Relaxed structures: PbTiO3/CaSnO3 on SrZr0.25Ti0.75O3(001)

Each layer is strained to the substrate's lattice, and an alloy is one ordered cell. In a superlattice, the layers' middles were held while the interfaces relaxed.

Bulk PbTiO3, strained in its (001) plane, started from a⁻a⁻c⁻ tilts (PbTiO3), relaxed in r2SCAN:
{"group": "C2/c", "cell": {"a": 9.621, "b": 5.596, "c": 5.596, "beta": 125.56}, "sites": [["O", "4e", 0, 0.2263, 0.25], ["O", "8f", 0.2374, 0.4997, 0.7377], ["Pb", "4e", 0, 0.2517, 0.75], ["Ti", "4d", 0.25, 0.25, 0.5]]}

A superlattice of the two layers (11 Ca, 72 O, 13 Pb, 11 Sn and 13 Ti atoms), relaxed in r2SCAN:
120
Lattice="5.596 0 0 0 5.596 0 0 0 47.1636" pbc="T T T"
Ti 2.754 2.741 0.114
Sn 0.008 5.557 0.074
O 3.985 1.273 0.378
O 4.346 3.995 0.391
Ca 5.55 2.561 1.942
Ca 2.843 5.326 1.94
O 0.535 0.191 2.029
O 2.31 2.942 1.975
O 3.894 1.104 3.539
O 4.484 3.909 3.531
Sn 5.58 0.001 3.977
Sn 2.808 2.79 3.97
O 1.117 1.667 4.388
O 1.675 4.457 4.371
Ca 2.726 0.267 5.922
O 3.38 2.584 5.934
Ca 0.068 3.066 5.93
O 5.012 5.38 5.936
O 1.117 1.672 7.475
O 1.681 4.47 7.475
Sn 0 0 7.9
Sn 2.798 2.798 7.9
O 3.915 1.126 8.324
O 4.479 3.924 8.324
O 0.573 0.208 9.875
Ca 5.533 2.528 9.875
O 2.225 3.006 9.875
Ca 2.861 5.326 9.875
O 3.915 1.126 11.425
O 4.479 3.924 11.425
Sn 0 0 11.849
Sn 2.798 2.798 11.849
O 1.117 1.672 12.274
O 1.681 4.47 12.274
Ca 2.735 0.27 13.824
O 3.371 2.59 13.824
Ca 0.063 3.068 13.824
O 5.023 5.388 13.824
O 1.117 1.669 15.355
O 1.678 4.472 15.38
Sn 5.589 0.007 15.793
Sn 2.795 2.795 15.791
O 3.907 1.124 16.221
O 4.474 3.928 16.229
O 0.555 0.23 17.761
Ca 5.522 2.551 17.795
O 2.223 2.981 17.754
Ca 2.844 5.315 17.77
O 3.901 1.134 19.345
O 4.438 3.947 19.356
Sn 5.592 0.007 19.727
Sn 2.76 2.783 19.731
O 1.666 4.479 20.022
O 1.034 1.739 20.145
O 3.216 2.751 21.749
Pb 2.768 0.132 21.791
O 5.289 5.422 21.766
Ca 0.008 3.018 21.861
O 1.282 1.451 23.455
O 1.453 4.173 23.5
Ti 5.578 0.149 23.663
Ti 2.841 2.938 23.656
O 4.138 1.294 23.829
O 4.273 4.075 23.843
O 2.64 2.687 25.634
Pb 0.034 3.028 25.647
O 0.173 5.505 25.632
Pb 2.815 0.23 25.674
O 4.19 1.322 27.499
O 4.211 4.127 27.495
Ti 0.016 0.131 27.59
Ti 2.807 2.93 27.588
O 1.422 1.32 27.702
O 1.389 4.12 27.696
Pb 2.808 0.172 29.567
O 2.932 2.724 29.551
Pb 0.012 2.97 29.565
O 5.467 5.52 29.551
O 1.398 1.4 31.412
O 1.4 4.198 31.412
Ti 0 0 31.508
Ti 2.798 2.798 31.508
O 4.196 1.398 31.605
O 4.198 4.196 31.605
O 0.131 0 33.465
Pb 2.807 0 33.465
O 2.667 2.798 33.465
Pb 5.587 2.798 33.465
O 4.196 1.398 35.325
O 4.198 4.196 35.325
Ti 0 0 35.422
Ti 2.798 2.798 35.422
O 1.398 1.4 35.519
O 1.4 4.198 35.519
Pb 2.789 0 37.379
O 5.465 0 37.379
Pb 0.009 2.798 37.379
O 2.929 2.798 37.379
O 1.382 1.478 39.241
O 1.41 4.278 39.236
Ti 2.806 2.69 39.343
Ti 5.591 5.491 39.323
O 4.203 1.463 39.419
O 4.192 4.265 39.417
O 0.129 0.108 41.297
Pb 0.023 2.579 41.282
O 2.666 2.918 41.291
Pb 2.784 5.364 41.282
O 4.218 1.494 43.132
O 4.182 4.287 43.142
Ti 5.58 5.486 43.235
Ti 2.817 2.679 43.29
O 1.382 1.503 43.352
O 1.41 4.298 43.362
O 5.391 0.128 45.198
Pb 0.003 2.654 45.159
O 2.995 2.881 45.226
Pb 2.776 5.416 45.169
O 1.215 1.665 47.028
O 1.669 4.405 47.026
